Relaxed surfaces of SrGeO3 (P-1)

Miller indices refer to the conventional cell with roughly a = 7.3 Å, b = 7.5 Å, c = 8.2 Å, alpha = 103.4°, beta = 95.3°, gamma = 90.0°. A slab's termination, or an adsorbate's site, needn't be the most stable one. Unless it was free, the lattice is the bulk crystal's, which may come from another functional.

A (001) slab (12 Ge, 36 O and 12 Sr atoms), relaxed in r2SCAN:
60
Lattice="7.5389 0 0 -0.0255 7.8376 0 0 0 33.1406" pbc="T T F"
O 1.468 3.998 7.921
Sr 6.697 3.984 8.372
Ge 2.526 3.999 9.24
O 4.282 3.971 9.183
O 6.883 2.178 9.916
O 6.901 5.77 9.913
O 2.239 2.577 10.332
O 2.272 5.421 10.332
O 1.305 0.07 10.555
Ge 0.743 1.723 10.837
Ge 0.754 6.241 10.843
Sr 4.649 2.048 10.906
Sr 4.709 5.813 11.016
O 4.704 0.031 12.284
O 4.717 3.907 12.396
O 0.526 1.979 12.54
O 0.507 5.971 12.534
Sr 0.671 3.963 13.942
Ge 4.597 0.238 13.989
Sr 0.791 0.074 14.057
Ge 4.535 3.627 14.076
O 4.143 1.918 14.373
O 3.16 7.215 14.638
O 3.081 4.404 14.726
O 5.976 7.749 14.947
O 5.942 3.993 15.014
O 1.044 5.895 15.683
Ge 2.771 5.85 15.764
O 0.823 1.954 15.96
Sr 5.842 1.94 16.546
Sr 6.268 5.892 16.594
O 3.748 5.878 17.181
Ge 1.8 1.982 17.377
O 3.527 1.937 17.457
O 6.168 3.839 18.126
O 6.134 0.083 18.193
O 1.49 3.429 18.414
O 1.411 0.617 18.503
O 0.428 5.914 18.767
Ge 0.036 4.206 19.065
Sr 3.78 7.758 19.083
Sr 3.9 3.87 19.199
Ge 7.513 7.594 19.152
O 4.064 1.861 20.606
O 4.046 5.853 20.601
O 7.393 3.925 20.745
O 7.406 7.801 20.856
Sr 7.401 2.02 22.124
Sr 7.461 5.785 22.234
Ge 3.817 1.591 22.298
Ge 3.828 6.109 22.303
O 3.266 7.762 22.586
O 2.299 2.412 22.808
O 2.332 5.255 22.809
O 5.209 2.062 23.227
O 5.227 5.654 23.225
Ge 2.046 3.834 23.9
O 0.289 3.862 23.958
Sr 5.413 3.848 24.769
O 3.103 3.834 25.22
